Relaxed structures: P42/mnm MnF2(110) on Pmn21 AgCd2GaS4(100)

2 cells of MnF2(110) on 1 of AgCd2GaS4(100), with [001] along [001]; the film is strained by +0.9% and +0.4% in the plane and −0.8% along its normal. The learned potential PET-MAD placed the film on the substrate, for up to three pairs of terminations. DFT then relaxed up to 6 Å on each side of the interface, with the rest of the substrate held and the rest of the film rigid, and the same atoms of each slab alone.

The strained slab of P42/mnm MnF2(110) alone (48 F and 24 Mn atoms), relaxed in r2SCAN+rVV10:
72
Lattice="6.6091 0 0 0 6.9023 0 0 0 33.6" pbc="T T F"
F 2.885 0.065 7.021
F 6.189 0.065 7.021
Mn 1.232 0.063 8.174
Mn 4.537 0.063 8.174
F 1.232 2.239 8.225
F 4.536 2.239 8.225
F 1.232 4.788 8.225
F 4.536 4.788 8.225
Mn 2.884 3.514 8.365
Mn 6.189 3.514 8.365
F 2.884 0.061 9.627
F 6.189 0.061 9.627
F 2.884 3.512 10.389
F 6.189 3.512 10.389
Mn 2.885 0.06 11.677
Mn 6.189 0.06 11.677
F 1.232 1.426 11.716
F 4.537 1.426 11.716
Mn 1.232 3.512 11.742
Mn 4.537 3.512 11.742
F 1.232 5.597 11.716
F 4.537 5.597 11.716
F 2.884 3.513 13.041
F 6.189 3.513 13.041
F 2.884 0.062 13.773
F 6.189 0.062 13.773
Mn 1.232 0.062 15.104
Mn 4.537 0.062 15.104
F 1.232 2.16 15.104
F 4.537 2.16 15.104
Mn 2.884 3.513 15.104
Mn 6.189 3.513 15.104
F 1.232 4.867 15.104
F 4.537 4.867 15.104
F 2.884 0.062 16.434
F 6.189 0.062 16.434
F 2.884 3.513 17.166
F 6.189 3.513 17.166
Mn 2.884 0.062 18.497
Mn 6.189 0.062 18.497
F 1.232 1.416 18.497
F 4.537 1.416 18.497
Mn 1.232 3.513 18.497
Mn 4.537 3.513 18.497
F 1.232 5.611 18.497
F 4.537 5.611 18.497
F 2.884 3.513 19.827
F 6.189 3.513 19.827
F 2.884 0.062 20.559
F 6.189 0.062 20.559
Mn 1.232 0.062 21.89
Mn 4.537 0.062 21.89
F 1.232 2.16 21.89
F 4.537 2.16 21.89
Mn 2.884 3.513 21.89
Mn 6.189 3.513 21.89
F 1.232 4.867 21.89
F 4.537 4.867 21.89
F 2.884 0.062 23.22
F 6.189 0.062 23.22
F 2.884 3.513 23.952
F 6.189 3.513 23.952
Mn 2.884 0.062 25.283
Mn 6.189 0.062 25.283
F 1.232 1.416 25.283
F 4.537 1.416 25.283
Mn 1.232 3.513 25.283
Mn 4.537 3.513 25.283
F 1.232 5.611 25.283
F 4.537 5.611 25.283
F 2.884 3.513 26.613
F 6.189 3.513 26.613

The interface (6 Ag, 12 Cd, 48 F, 6 Ga, 24 Mn and 24 S atoms), relaxed in r2SCAN+rVV10:
120
Lattice="6.6091 0 0 0 6.9023 0 0 0 57.6" pbc="T T F"
S 2.684 4.896 7.088
S 5.941 2.275 7.646
Cd 0.461 4.504 7.942
Cd 3.536 2.828 8.016
Ag 3.234 5.634 9.432
Ga 0.045 1.249 9.528
S 2.342 1.209 9.525
S 5.837 6.006 9.539
S 5.892 2.262 11.443
Cd 0.034 4.694 11.546
Cd 3.35 2.215 11.604
S 2.581 4.654 11.702
S 2.542 0.928 13.604
Ag 0.008 1.112 13.604
Ga 3.316 5.688 13.604
S 5.591 5.676 13.604
S 2.567 4.667 15.5
Cd 3.335 2.244 15.615
Cd 0.03 4.659 15.66
S 5.872 2.236 15.775
Ga 0.011 1.214 17.672
S 2.287 1.226 17.672
Ag 3.312 5.79 17.672
S 5.847 5.974 17.672
S 5.872 2.236 19.568
Cd 3.335 2.244 19.728
Cd 0.03 4.659 19.683
S 2.567 4.667 19.843
S 2.542 0.928 21.739
Ag 0.008 1.112 21.739
Ga 3.316 5.688 21.739
S 5.591 5.676 21.739
S 2.567 4.667 23.635
Cd 3.335 2.244 23.75
Cd 0.03 4.659 23.795
S 5.872 2.236 23.911
Ag 3.359 5.866 25.723
S 2.253 1.22 25.804
Ga 6.595 1.209 25.785
S 5.857 5.968 25.82
S 5.72 2.348 27.556
S 2.519 4.439 27.678
Cd 0.019 4.711 27.898
Cd 3.24 2.004 28.006
Ag 6.604 0.965 29.358
Ga 3.289 5.44 29.504
S 2.381 0.566 29.909
S 5.477 5.688 29.903
F 2.701 4.054 30.742
F 5.808 2.92 30.992
Mn 0.764 3.363 32.222
Mn 4.17 3.36 32.219
F 0.854 5.46 32.346
Mn 5.728 6.723 32.292
Mn 2.432 0.013 32.372
F 4.166 1.251 32.443
F 0.708 1.24 32.458
F 4.005 5.479 32.547
F 2.434 3.242 33.459
F 5.763 3.473 33.596
F 5.736 6.717 34.362
F 2.402 6.847 34.401
F 4.079 1.966 35.644
Mn 2.414 3.287 35.626
F 0.75 1.972 35.655
Mn 5.719 3.338 35.667
F 0.796 4.66 35.657
F 4.035 4.658 35.663
Mn 0.756 6.766 35.698
Mn 4.072 6.759 35.674
F 2.413 6.761 37.007
F 5.718 6.761 37.007
F 2.413 3.309 37.739
F 5.718 3.309 37.739
F 0.761 1.211 39.069
F 4.065 1.211 39.069
Mn 0.761 3.309 39.069
Mn 4.065 3.309 39.069
F 0.761 5.407 39.069
F 4.065 5.407 39.069
Mn 2.413 6.761 39.069
Mn 5.718 6.761 39.069
F 2.413 3.309 40.4
F 5.718 3.309 40.4
F 2.413 6.761 41.132
F 5.718 6.761 41.132
F 0.761 1.956 42.462
F 4.065 1.956 42.462
Mn 2.413 3.309 42.462
Mn 5.718 3.309 42.462
F 0.761 4.663 42.462
F 4.065 4.663 42.462
Mn 0.761 6.761 42.462
Mn 4.065 6.761 42.462
F 2.413 6.761 43.793
F 5.718 6.761 43.793
F 2.413 3.309 44.525
F 5.718 3.309 44.525
F 0.761 1.211 45.855
F 4.065 1.211 45.855
Mn 0.761 3.309 45.855
Mn 4.065 3.309 45.855
F 0.761 5.407 45.855
F 4.065 5.407 45.855
Mn 2.413 6.761 45.855
Mn 5.718 6.761 45.855
F 2.413 3.309 47.186
F 5.718 3.309 47.186
F 2.413 6.761 47.918
F 5.718 6.761 47.918
F 0.761 1.956 49.248
F 4.065 1.956 49.248
Mn 2.413 3.309 49.248
Mn 5.718 3.309 49.248
F 0.761 4.663 49.248
F 4.065 4.663 49.248
Mn 0.761 6.761 49.248
Mn 4.065 6.761 49.248
F 2.413 6.761 50.579
F 5.718 6.761 50.579
